Relaxed structures: ScSeCl

In ScSeCl, every Sc atom was replaced by La or Bi. Each began in the structure of ScSeCl, and the atoms and the lattice relaxed within its symmetry.

ScSeCl (Pmmn), relaxed in r2SCAN+rVV10+SOC (our DFT code):
{"group": "Pmmn", "origin": 2, "cell": {"a": 3.743, "b": 5.348, "c": 7.397}, "sites": [["Cl", "2b", 0.25, 0.75, 0.3696], ["Sc", "2a", 0.25, 0.25, 0.8555], ["Se", "2b", 0.25, 0.75, 0.8819]]}

LaSeCl (Pmmn), relaxed in rVV10 (our DFT code):
{"group": "Pmmn", "origin": 2, "cell": {"a": 4.748, "b": 5.315, "c": 7.166}, "sites": [["Cl", "2b", 0.25, 0.75, 0.4789], ["La", "2a", 0.25, 0.25, 0.7765], ["Se", "2b", 0.25, 0.75, 0.9623]]}

LaSeCl (Pmmn), relaxed in r2SCAN+rVV10+SOC (our DFT code):
{"group": "Pmmn", "origin": 2, "cell": {"a": 4.744, "b": 5.227, "c": 7.092}, "sites": [["Cl", "2b", 0.25, 0.75, 0.4808], ["La", "2a", 0.25, 0.25, 0.777], ["Se", "2b", 0.25, 0.75, 0.9673]]}

LaSeCl (Pmmn), relaxed in LDA (CP2K):
{"group": "Pmmn", "origin": 2, "cell": {"a": 4.781, "b": 5.048, "c": 6.944}, "sites": [["Cl", "2b", 0.25, 0.75, 0.4925], ["La", "2a", 0.25, 0.25, 0.7725], ["Se", "2b", 0.25, 0.75, 0.9819]]}

BiSeCl (Pmmn), unstable to distortion according to a learned potential, relaxed in r2SCAN+D3(BJ) (our DFT code):
{"group": "Pmmn", "origin": 2, "cell": {"a": 4.131, "b": 5.769, "c": 7.503}, "sites": [["Bi", "2a", 0.25, 0.25, 0.8268], ["Cl", "2b", 0.25, 0.75, 0.4215], ["Se", "2b", 0.25, 0.75, 0.9038]]}

BiSeCl (Pmmn), unstable to distortion according to a learned potential, relaxed in rVV10 (our DFT code):
{"group": "Pmmn", "origin": 2, "cell": {"a": 4.202, "b": 5.84, "c": 7.481}, "sites": [["Bi", "2a", 0.25, 0.25, 0.8166], ["Cl", "2b", 0.25, 0.75, 0.4366], ["Se", "2b", 0.25, 0.75, 0.9086]]}

BiSeCl (Pmmn), unstable to distortion according to a learned potential, relaxed in LDA (GPAW):
{"group": "Pmmn", "origin": 2, "cell": {"a": 4.084, "b": 5.66, "c": 7.262}, "sites": [["Bi", "2a", 0.25, 0.25, 0.8157], ["Cl", "2b", 0.25, 0.75, 0.439], ["Se", "2b", 0.25, 0.75, 0.9087]]}

BiSeCl (Pmmn), unstable to distortion according to a learned potential, relaxed in r2SCAN+rVV10+SOC (our DFT code):
{"group": "Pmmn", "origin": 2, "cell": {"a": 4.128, "b": 5.788, "c": 7.479}, "sites": [["Bi", "2a", 0.25, 0.25, 0.8264], ["Cl", "2b", 0.25, 0.75, 0.4247], ["Se", "2b", 0.25, 0.75, 0.902]]}

BiSeCl (Pmmn), unstable to distortion according to a learned potential, relaxed in HSE06+D3 (VASP):
{"group": "Pmmn", "origin": 2, "cell": {"a": 4.119, "b": 5.788, "c": 7.673}, "sites": [["Bi", "2a", 0.25, 0.25, 0.8398], ["Cl", "2b", 0.25, 0.75, 0.4007], ["Se", "2b", 0.25, 0.75, 0.8957]]}
